Relaxed structures from a DFT study of the aqueous cleavage of the Hf-O bond of Hf(OH)3-OTi(OH)3 (a cluster model of doped or mixed HfO2) by F⁻; 3 further explicit waters

They can include metastable forms and fragments. Learned potentials proposed many of the starting structures.

The reactants' complex (1 F, 12 H, 1 Hf, 10 O and 1 Ti atoms, charge -1, singlet), relaxed in B3LYP-D4 in a continuum of water:
25
pbc="F F F"
O -1.754 -1.1 2.254
Ti -1.382 -1.865 0.63
O -1.181 -3.698 0.875
O -2.742 -1.515 -0.57
O 0.029 -1.103 -0.077
Hf 0.39 0.391 -1.486
O 2.235 0.7 -0.154
O 1.489 -0.735 -2.758
O 0.863 2.157 -2.349
F -0.567 1.196 2.563
O -0.607 1.709 0.109
O 1.894 0.442 2.446
O -1.449 0.108 -2.35
H -1.332 -0.216 2.446
H -0.626 -4.246 0.298
H -2.426 -0.915 -1.297
H 2.132 0.591 0.842
H 1.511 -1.701 -2.727
H 0.949 3.058 -2.014
H -0.502 2.666 0.008
H -0.6 1.513 1.108
H 1.933 -0.493 2.701
H 0.936 0.708 2.563
H 2.741 1.515 -0.295
H -1.931 0.835 -2.768

The products' complex (1 F, 12 H, 1 Hf, 10 O and 1 Ti atoms, charge -1, singlet), relaxed in B3LYP-D4 in a continuum of water:
25
pbc="F F F"
O -1.557 4.451 0.037
Ti -0.997 2.693 -0.197
O -2.466 1.505 -0.22
O 0.201 2.172 1.178
O -0.175 2.454 -1.654
Hf 0.68 -1.635 -0.848
O 1.173 -0.305 0.987
O 1.199 0.284 -1.948
O 0.463 -2.722 -2.546
F 2.705 -1.805 -0.981
O -1.185 -0.932 -0.746
O 0.507 -2.074 2.975
O 0.462 -3.156 0.526
H -1.383 5.158 -0.602
H 0.423 -2.604 2.134
H -0.052 2.359 2.096
H 0.803 0.621 1.056
H 0.663 1.141 -1.843
H -0.387 -2.853 -2.99
H -1.692 -0.118 -0.552
H 1.008 -3.954 0.465
H -3.074 1.521 0.536
H -0.399 -1.973 3.303
H 2.134 0.536 -1.998
H 0.947 -0.766 1.831

An intermediate (1 F, 12 H, 1 Hf, 10 O and 1 Ti atoms, charge -1, singlet), relaxed in B3LYP-D4 in a continuum of water:
25
pbc="F F F"
O 0.326 -1.113 -2.566
Ti -0.57 0.401 -2.078
O -2.018 0.581 -3.216
O 0.562 1.888 -2.229
O -1.054 0.32 -0.407
Hf -0.76 -0.037 1.631
O -0.777 -2.109 1.245
O -0.142 1.951 1.856
O 1.493 -0.312 1.091
F -0.271 -0.407 3.56
O 1.949 2.192 0.152
O 1.172 -2.572 -0.44
O -2.719 0.186 2.107
H 0.672 -1.725 -1.868
H 0.391 -2.561 0.197
H 1.018 2.077 -3.064
H -0.821 -2.729 1.985
H 0.065 2.304 2.732
H 1.849 0.504 0.654
H -2.879 0.916 -2.924
H -3.41 0.347 1.451
H 1.183 2.278 0.779
H 1.653 -1.074 0.49
H 1.564 -3.457 -0.4
H 1.525 2.15 -0.736

An intermediate (1 F, 12 H, 1 Hf, 10 O and 1 Ti atoms, charge -1, singlet), relaxed in B3LYP-D4 in a continuum of water:
25
pbc="F F F"
O -3.519 0.839 1.405
Ti -1.724 1.145 1.013
O -0.755 1.33 2.611
O -1.527 2.488 0.022
O -0.992 -0.341 0.023
Hf 0.558 -0.478 -1.607
O 0.106 1.77 -1.911
O 1.936 0.226 -0.239
O 1.821 -0.419 -3.188
F -0.999 -0.676 -2.893
O -0.211 -2.571 1.464
O 1.417 -0.478 2.358
O 0.75 -2.44 -1.096
H -4.234 1.348 0.994
H 1.667 -0.232 1.429
H -0.522 2.14 -1.216
H -0.269 2.008 -2.773
H 2.268 1.134 -0.242
H 2.761 -0.213 -3.096
H -0.294 2.156 2.822
H 1.385 -3.043 -1.506
H 0.409 -1.94 1.901
H -0.918 -1.153 0.587
H 0.674 0.135 2.553
H 0.209 -2.734 0.586

A reactant or product on its own (6 H, 1 Hf, 7 O and 1 Ti atoms, singlet), relaxed in B3LYP-D4 in a continuum of water:
15
pbc="F F F"
O -1.868 -0.733 -0.829
Ti -1.144 0.907 -1.167
O -2.305 2.249 -0.706
O -0.776 1.115 -2.953
O 0.347 0.923 -0.173
Hf 1.248 -0.377 1.048
O 1.393 0.32 2.903
O 3.083 -0.868 0.492
O -0.031 -1.913 0.957
H -1.356 -1.322 -0.225
H -2.682 2.378 0.179
H -0.194 0.531 -3.464
H 0.647 0.546 3.477
H 3.427 -0.907 -0.412
H 0.211 -2.847 0.873

A reactant or product on its own (4 H, 4 O and 1 Ti atoms, singlet), relaxed in B3LYP-D4 in a continuum of water:
9
pbc="F F F"
O -0.388 -1.795 -0.798
Ti -0.004 -0.142 -0.124
O 1.788 0.096 -0.309
O -0.494 -0.011 1.615
O -0.92 1.105 -1.092
H -1.092 -2.371 -0.458
H 2.226 0.947 -0.473
H 0.075 0.205 2.372
H -1.191 1.965 -0.732
